Relaxed structures from a DFT study of N at the Σ19 (116)[1-10] symmetric tilt grain boundary in bcc Mo

They can include metastable forms and reference structures, such as a clean host or a free molecule. Learned potentials proposed many of the starting structures, and made any amorphous part.

A slab (Mo107N), relaxed in r2SCAN with the first 14 atoms held:
108
Lattice="4.4559 6.867 0 -4.4559 6.867 0 0 0 39.98" pbc="T T F"
Mo -1.113 6.954 18.646
Mo 3.343 6.954 18.646
Mo 1.115 4.88 19.193
Mo 1.115 11.747 19.193
Mo -1.113 2.616 19.312
Mo -1.113 9.483 19.312
Mo 1.115 2.745 20.704
Mo -1.113 4.949 20.741
Mo 1.115 9.612 20.704
Mo -1.113 11.816 20.741
Mo -3.341 7.062 21.288
Mo 1.115 7.062 21.288
Mo -1.113 2.389 22.086
Mo -1.113 9.256 22.086
Mo -1.113 4.172 6.501
Mo -1.113 11.039 6.501
Mo 1.115 1.928 6.999
Mo 1.115 8.795 6.999
Mo -1.113 6.518 7.424
Mo 3.343 6.518 7.424
Mo 1.115 4.428 7.796
Mo 1.115 11.295 7.796
Mo -1.113 2.31 8.276
Mo -1.113 9.177 8.276
Mo -3.341 6.997 8.816
Mo 1.115 6.997 8.816
Mo -1.113 4.838 9.397
Mo -1.113 11.705 9.397
Mo 1.115 2.67 9.897
Mo 1.115 9.537 9.897
Mo -1.113 7.358 10.406
Mo 3.343 7.358 10.406
Mo -3.341 5.186 10.884
Mo 1.115 5.186 10.884
Mo -1.113 3.007 11.396
Mo -1.113 9.874 11.396
Mo -3.341 7.706 11.908
Mo 1.115 7.706 11.908
Mo -1.113 5.545 12.44
Mo 3.343 5.545 12.44
Mo 1.115 3.384 12.954
Mo 1.115 10.251 12.954
Mo -1.113 8.073 13.437
Mo 3.343 8.073 13.437
Mo -3.341 5.915 13.975
Mo 1.115 5.915 13.975
Mo -1.113 3.742 14.47
Mo -1.113 10.609 14.47
Mo -3.341 8.429 14.959
Mo 1.115 8.429 14.959
Mo -1.113 6.263 15.511
Mo 3.343 6.263 15.511
Mo 1.115 4.11 16.024
Mo 1.115 10.977 16.023
Mo -1.113 1.899 16.449
Mo -1.113 8.765 16.449
Mo -3.341 6.626 17.088
Mo 1.115 6.626 17.088
Mo -1.113 4.5 17.547
Mo -1.113 11.367 17.547
Mo 1.115 2.258 17.934
Mo 1.115 9.125 17.934
Mo 1.116 4.636 22.434
Mo 1.116 11.503 22.436
Mo -1.113 6.749 22.871
Mo 3.346 6.749 22.871
Mo 1.116 8.887 23.538
Mo 1.116 2.024 23.55
Mo -1.112 4.238 23.961
Mo -1.11 11.105 23.961
Mo -3.339 6.392 24.462
Mo 1.117 6.388 24.469
Mo -1.113 8.549 25.034
Mo 3.348 8.549 25.033
Mo 1.118 3.866 25.511
Mo 1.118 10.736 25.517
Mo -1.11 6.041 25.999
Mo 3.345 6.041 25.998
Mo 1.118 8.199 26.526
Mo -3.338 8.191 26.558
Mo -1.107 3.509 27.032
Mo -1.112 10.376 27.032
Mo -3.337 5.664 27.543
Mo 1.119 5.671 27.564
Mo -1.109 7.829 28.081
Mo 3.346 7.829 28.081
Mo 1.119 3.145 28.582
Mo 1.119 10.002 28.584
Mo -1.104 5.316 29.072
Mo 3.342 5.316 29.071
Mo 1.119 7.491 29.54
Mo -3.337 7.466 29.62
Mo -1.13 2.793 30.092
Mo -1.087 9.66 30.092
Mo 1.12 11.817 30.605
Mo 1.119 5.002 30.66
Mo -1.104 7.126 31.202
Mo 3.344 7.126 31.202
Mo 1.12 2.484 31.585
Mo 1.12 9.225 31.689
Mo -1.175 4.495 32.117
Mo -1.04 11.362 32.117
Mo 1.122 6.8 32.495
Mo -3.336 6.696 32.657
Mo -0.865 2.113 33.077
Mo -1.35 8.98 33.077
N -3.335 8.509 33.55
Mo 1.121 10.988 33.465

A slab (Mo108N), relaxed in r2SCAN with the first 14 atoms held:
109
Lattice="4.4559 6.867 0 -4.4559 6.867 0 0 0 39.98" pbc="T T F"
Mo -1.113 6.954 18.646
Mo 3.343 6.954 18.646
Mo 1.115 4.88 19.193
Mo 1.115 11.747 19.193
Mo -1.113 2.616 19.312
Mo -1.113 9.483 19.312
Mo 1.115 2.745 20.704
Mo -1.113 4.949 20.741
Mo 1.115 9.612 20.704
Mo -1.113 11.816 20.741
Mo -3.341 7.062 21.288
Mo 1.115 7.062 21.288
Mo -1.113 2.389 22.086
Mo -1.113 9.256 22.086
N -1.116 8.563 6.382
Mo -1.116 4.043 6.497
Mo -1.116 10.851 6.534
Mo -3.165 8.832 6.925
Mo 0.933 8.832 6.925
Mo -1.116 6.648 7.295
Mo 3.34 6.587 7.398
Mo 1.084 4.437 7.795
Mo 1.14 11.303 7.795
Mo -1.116 2.299 8.28
Mo -1.116 9.21 8.442
Mo -3.342 6.999 8.796
Mo 1.111 6.999 8.796
Mo -1.116 4.846 9.379
Mo -1.116 11.755 9.37
Mo 1.079 2.677 9.892
Mo 1.145 9.544 9.892
Mo -1.115 7.334 10.396
Mo 3.34 7.362 10.414
Mo -3.343 5.186 10.878
Mo 1.112 5.186 10.878
Mo -1.115 3.018 11.398
Mo -1.115 9.887 11.413
Mo -3.346 7.71 11.903
Mo 1.116 7.71 11.903
Mo -1.115 5.554 12.438
Mo 3.341 5.556 12.43
Mo 1.111 3.395 12.949
Mo 1.115 10.262 12.949
Mo -1.115 8.081 13.439
Mo 3.341 8.082 13.447
Mo -3.342 5.921 13.974
Mo 1.113 5.921 13.974
Mo -1.114 3.746 14.47
Mo -1.114 10.615 14.476
Mo -3.34 8.434 14.958
Mo 1.111 8.434 14.958
Mo -1.114 6.268 15.51
Mo 3.342 6.267 15.507
Mo 1.114 4.112 16.022
Mo 1.114 10.979 16.022
Mo -1.114 8.77 16.448
Mo -1.114 1.902 16.452
Mo -3.341 6.629 17.087
Mo 1.114 6.629 17.087
Mo -1.114 4.504 17.548
Mo -1.114 11.37 17.548
Mo 1.115 2.26 17.933
Mo 1.115 9.127 17.933
Mo 1.115 4.635 22.432
Mo 1.115 11.502 22.432
Mo -1.113 6.747 22.876
Mo 3.343 6.747 22.875
Mo 1.115 2.019 23.544
Mo 1.115 8.886 23.544
Mo -1.113 4.235 23.961
Mo -1.113 11.102 23.96
Mo -3.34 6.384 24.46
Mo 1.115 6.384 24.46
Mo -1.112 8.542 25.034
Mo 3.343 8.542 25.034
Mo 1.115 3.86 25.513
Mo 1.115 10.727 25.513
Mo -1.112 6.031 26.004
Mo 3.343 6.031 26.004
Mo -3.34 8.189 26.546
Mo 1.116 8.189 26.546
Mo -1.112 3.501 27.029
Mo -1.112 10.368 27.029
Mo -3.34 5.662 27.539
Mo 1.116 5.662 27.539
Mo -1.112 7.821 28.077
Mo 3.344 7.821 28.077
Mo 1.116 3.122 28.585
Mo 1.116 9.989 28.585
Mo -1.112 5.3 29.097
Mo 3.344 5.3 29.097
Mo -3.34 7.471 29.575
Mo 1.116 7.471 29.575
Mo -1.112 2.783 30.085
Mo -1.112 9.65 30.085
Mo 1.116 4.95 30.584
Mo 1.116 11.817 30.584
Mo -1.112 7.109 31.167
Mo 3.344 7.109 31.167
Mo 1.116 2.422 31.706
Mo 1.116 9.289 31.706
Mo -1.112 4.541 32.186
Mo -1.112 11.408 32.186
Mo -3.34 6.629 32.557
Mo 1.116 6.629 32.557
Mo -1.112 2.045 32.983
Mo -1.112 8.912 32.983
Mo 1.116 4.284 33.481
Mo 1.116 11.151 33.481

A slab (Mo107N), relaxed in r2SCAN with the first 14 atoms held:
108
Lattice="4.4559 6.867 0 -4.4559 6.867 0 0 0 39.98" pbc="T T F"
Mo -1.113 6.954 18.646
Mo 3.343 6.954 18.646
Mo 1.115 4.88 19.193
Mo 1.115 11.747 19.193
Mo -1.113 2.616 19.312
Mo -1.113 9.483 19.312
Mo 1.115 2.745 20.704
Mo -1.113 4.949 20.741
Mo 1.115 9.612 20.704
Mo -1.113 11.816 20.741
Mo -3.341 7.062 21.288
Mo 1.115 7.062 21.288
Mo -1.113 2.389 22.086
Mo -1.113 9.256 22.086
Mo -1.113 4.173 6.5
Mo -1.113 11.04 6.5
Mo 1.115 1.929 6.998
Mo 1.115 8.796 6.998
Mo -1.113 6.519 7.423
Mo 3.343 6.519 7.423
Mo 1.115 4.429 7.795
Mo 1.115 11.296 7.795
Mo -1.113 2.311 8.275
Mo -1.113 9.178 8.275
Mo -3.341 6.998 8.815
Mo 1.115 6.998 8.815
Mo -1.113 4.839 9.396
Mo -1.113 11.706 9.396
Mo 1.115 2.671 9.896
Mo 1.115 9.538 9.896
Mo -1.113 7.359 10.405
Mo 3.343 7.359 10.405
Mo -3.341 5.187 10.884
Mo 1.115 5.187 10.883
Mo -1.113 3.008 11.395
Mo -1.113 9.875 11.395
Mo -3.341 7.707 11.907
Mo 1.115 7.707 11.907
Mo -1.113 5.546 12.439
Mo 3.343 5.546 12.439
Mo 1.115 3.385 12.953
Mo 1.115 10.252 12.953
Mo -1.113 8.074 13.436
Mo 3.343 8.074 13.436
Mo -3.341 5.915 13.974
Mo 1.115 5.915 13.974
Mo -1.113 3.743 14.469
Mo -1.113 10.61 14.469
Mo -3.341 8.43 14.958
Mo 1.115 8.43 14.959
Mo -1.113 6.265 15.51
Mo 3.343 6.265 15.51
Mo 1.115 4.111 16.023
Mo 1.115 10.978 16.023
Mo -1.113 1.9 16.448
Mo -1.113 8.767 16.448
Mo -3.341 6.627 17.087
Mo 1.115 6.627 17.088
Mo -1.113 4.501 17.547
Mo -1.113 11.368 17.547
Mo 1.115 2.259 17.933
Mo 1.115 9.126 17.934
Mo 1.115 4.638 22.433
Mo 1.115 11.504 22.433
Mo -1.114 6.749 22.875
Mo 3.343 6.749 22.875
Mo 1.115 2.023 23.546
Mo 1.115 8.889 23.543
Mo -1.113 4.239 23.962
Mo -1.113 11.106 23.962
Mo -3.341 6.389 24.461
Mo 1.115 6.389 24.46
Mo -1.114 8.548 25.032
Mo 3.343 8.548 25.032
Mo 1.115 3.867 25.515
Mo 1.115 10.736 25.514
Mo -1.114 6.041 26.004
Mo 3.343 6.041 26.004
Mo 1.114 8.202 26.541
Mo -3.341 8.197 26.551
Mo -1.116 3.509 27.036
Mo -1.111 10.376 27.036
Mo -3.341 5.67 27.541
Mo 1.114 5.675 27.528
Mo -1.117 7.832 28.078
Mo 3.346 7.832 28.078
Mo 1.114 3.12 28.589
Mo 1.114 10.011 28.591
Mo -1.127 5.309 29.087
Mo 3.356 5.309 29.087
Mo -3.342 7.499 29.617
Mo 1.114 7.496 29.562
Mo -1.108 2.809 30.119
Mo -1.12 9.676 30.119
Mo 1.114 4.971 30.481
Mo 1.114 11.838 30.61
Mo -1.114 7.11 31.157
Mo 3.342 7.111 31.157
Mo 1.114 9.306 31.688
Mo 1.114 2.478 31.796
Mo -1.062 4.508 32.214
Mo -1.166 11.375 32.215
Mo 1.114 6.608 32.498
N 1.114 4.531 32.556
Mo -3.342 6.705 32.601
Mo -1.012 8.734 33.002
Mo 3.24 8.734 33.003
Mo 1.115 11.162 33.458

A slab (Mo108N), relaxed in r2SCAN with the first 14 atoms held:
109
Lattice="4.4559 6.867 0 -4.4559 6.867 0 0 0 39.98" pbc="T T F"
Mo -1.113 6.954 18.646
Mo 3.343 6.954 18.646
Mo 1.115 4.88 19.193
Mo 1.115 11.747 19.193
Mo -1.113 2.616 19.312
Mo -1.113 9.483 19.312
Mo 1.115 2.745 20.704
Mo -1.113 4.949 20.741
Mo 1.115 9.612 20.704
Mo -1.113 11.816 20.741
Mo -3.341 7.062 21.288
Mo 1.115 7.062 21.288
Mo -1.113 2.389 22.086
Mo -1.113 9.256 22.086
Mo -1.295 3.857 6.454
Mo -0.931 10.725 6.455
Mo 1.115 2.101 6.923
N 1.115 6.611 6.893
Mo 1.114 8.721 6.926
Mo -0.95 6.52 7.359
Mo 3.179 6.521 7.359
Mo 1.115 4.449 7.736
Mo 1.115 11.326 7.807
Mo -1.103 2.289 8.313
Mo -1.123 9.156 8.313
Mo -3.341 7.014 8.776
Mo 1.115 7.017 8.994
Mo -1.105 4.853 9.346
Mo -1.121 11.72 9.346
Mo 1.115 2.684 9.894
Mo 1.115 9.533 9.884
Mo -1.144 7.343 10.402
Mo 3.374 7.344 10.402
Mo -3.341 5.191 10.875
Mo 1.115 5.168 10.894
Mo -1.106 3.008 11.395
Mo -1.12 9.875 11.395
Mo -3.341 7.706 11.909
Mo 1.115 7.711 11.943
Mo -1.117 5.546 12.425
Mo 3.347 5.546 12.425
Mo 1.115 10.252 12.945
Mo 1.115 3.387 12.96
Mo -1.116 8.077 13.435
Mo 3.346 8.077 13.435
Mo -3.341 5.918 13.976
Mo 1.115 5.919 13.979
Mo -1.114 3.743 14.474
Mo -1.112 10.61 14.474
Mo -3.341 8.429 14.962
Mo 1.115 8.432 14.967
Mo -1.112 6.265 15.508
Mo 3.342 6.265 15.508
Mo 1.115 4.11 16.027
Mo 1.115 10.978 16.023
Mo -1.113 1.9 16.447
Mo -1.113 8.767 16.447
Mo -3.341 6.628 17.09
Mo 1.115 6.628 17.09
Mo -1.113 4.501 17.548
Mo -1.112 11.368 17.548
Mo 1.115 2.258 17.935
Mo 1.115 9.127 17.934
Mo 1.115 4.636 22.432
Mo 1.115 11.503 22.432
Mo -1.113 6.748 22.876
Mo 3.343 6.748 22.876
Mo 1.115 2.021 23.544
Mo 1.115 8.888 23.544
Mo -1.113 4.237 23.96
Mo -1.113 11.104 23.96
Mo -3.341 6.386 24.46
Mo 1.115 6.386 24.46
Mo -1.113 8.546 25.034
Mo 3.343 8.546 25.034
Mo 1.115 3.864 25.513
Mo 1.115 10.731 25.513
Mo -1.113 6.035 26.004
Mo 3.343 6.035 26.004
Mo -3.341 8.193 26.546
Mo 1.115 8.193 26.546
Mo -1.113 3.506 27.029
Mo -1.113 10.373 27.029
Mo -3.341 5.667 27.539
Mo 1.115 5.667 27.539
Mo -1.113 7.827 28.076
Mo 3.343 7.827 28.076
Mo 1.115 3.128 28.585
Mo 1.115 9.995 28.585
Mo -1.113 5.306 29.097
Mo 3.343 5.306 29.097
Mo -3.341 7.478 29.575
Mo 1.115 7.478 29.575
Mo -1.113 2.79 30.085
Mo -1.113 9.657 30.085
Mo 1.115 4.957 30.584
Mo 1.115 11.824 30.584
Mo -1.113 7.117 31.167
Mo 3.343 7.117 31.167
Mo 1.115 2.429 31.706
Mo 1.115 9.296 31.706
Mo -1.113 4.549 32.185
Mo -1.113 11.416 32.185
Mo -3.341 6.637 32.557
Mo 1.115 6.637 32.557
Mo -1.113 2.054 32.983
Mo -1.113 8.921 32.983
Mo 1.115 4.292 33.481
Mo 1.115 11.158 33.481

A slab (Mo108), relaxed in r2SCAN with the first 14 atoms held:
108
Lattice="4.4559 6.867 0 -4.4559 6.867 0 0 0 39.98" pbc="T T F"
Mo -1.113 6.954 18.646
Mo 3.343 6.954 18.646
Mo 1.115 4.88 19.193
Mo 1.115 11.747 19.193
Mo -1.113 2.616 19.312
Mo -1.113 9.483 19.312
Mo 1.115 2.745 20.704
Mo -1.113 4.949 20.741
Mo 1.115 9.612 20.704
Mo -1.113 11.816 20.741
Mo -3.341 7.062 21.288
Mo 1.115 7.062 21.288
Mo -1.113 2.389 22.086
Mo -1.113 9.256 22.086
Mo -1.112 4.171 6.5
Mo -1.112 11.038 6.5
Mo 1.116 1.927 6.999
Mo 1.116 8.794 6.999
Mo -1.112 6.517 7.424
Mo 3.344 6.517 7.424
Mo 1.116 4.427 7.796
Mo 1.116 11.294 7.796
Mo -1.112 2.309 8.276
Mo -1.112 9.176 8.276
Mo -3.34 6.996 8.816
Mo 1.116 6.996 8.816
Mo -1.112 4.837 9.397
Mo -1.112 11.704 9.397
Mo 1.116 2.669 9.897
Mo 1.116 9.536 9.897
Mo -1.112 7.357 10.406
Mo 3.344 7.357 10.406
Mo -3.34 5.185 10.884
Mo 1.116 5.185 10.884
Mo -1.112 3.006 11.396
Mo -1.112 9.873 11.396
Mo -3.34 7.706 11.908
Mo 1.116 7.706 11.908
Mo -1.112 5.545 12.44
Mo 3.344 5.545 12.44
Mo 1.116 3.384 12.954
Mo 1.116 10.251 12.954
Mo -1.112 8.072 13.436
Mo 3.344 8.072 13.436
Mo -3.34 5.914 13.975
Mo 1.116 5.914 13.975
Mo -1.112 3.741 14.47
Mo -1.112 10.608 14.47
Mo -3.34 8.429 14.959
Mo 1.116 8.429 14.959
Mo -1.112 6.263 15.511
Mo 3.344 6.263 15.511
Mo 1.115 4.11 16.023
Mo 1.116 10.977 16.023
Mo -1.113 1.899 16.448
Mo -1.112 8.765 16.448
Mo -3.341 6.626 17.087
Mo 1.115 6.626 17.087
Mo -1.113 4.5 17.547
Mo -1.113 11.367 17.547
Mo 1.115 2.258 17.933
Mo 1.115 9.125 17.933
Mo 1.115 4.636 22.432
Mo 1.115 11.503 22.432
Mo -1.113 6.748 22.875
Mo 3.343 6.748 22.875
Mo 1.115 2.021 23.544
Mo 1.115 8.888 23.544
Mo -1.113 4.237 23.96
Mo -1.113 11.104 23.96
Mo -3.341 6.386 24.46
Mo 1.115 6.386 24.46
Mo -1.113 8.545 25.034
Mo 3.343 8.545 25.034
Mo 1.115 3.864 25.513
Mo 1.115 10.73 25.513
Mo -1.113 6.035 26.004
Mo 3.343 6.035 26.004
Mo -3.341 8.193 26.546
Mo 1.115 8.193 26.546
Mo -1.113 3.505 27.029
Mo -1.113 10.372 27.029
Mo -3.341 5.667 27.539
Mo 1.115 5.667 27.539
Mo -1.113 7.826 28.076
Mo 3.343 7.826 28.076
Mo 1.115 3.127 28.585
Mo 1.115 9.995 28.585
Mo -1.113 5.306 29.097
Mo 3.343 5.306 29.097
Mo -3.341 7.477 29.575
Mo 1.115 7.477 29.575
Mo -1.112 2.789 30.085
Mo -1.113 9.656 30.085
Mo 1.115 4.957 30.584
Mo 1.115 11.824 30.584
Mo -1.113 7.116 31.167
Mo 3.343 7.116 31.167
Mo 1.115 2.429 31.707
Mo 1.115 9.296 31.706
Mo -1.113 4.549 32.185
Mo -1.113 11.415 32.185
Mo -3.341 6.636 32.558
Mo 1.115 6.637 32.558
Mo -1.114 2.052 32.983
Mo -1.111 8.919 32.983
Mo 1.115 4.292 33.481
Mo 1.115 11.161 33.481
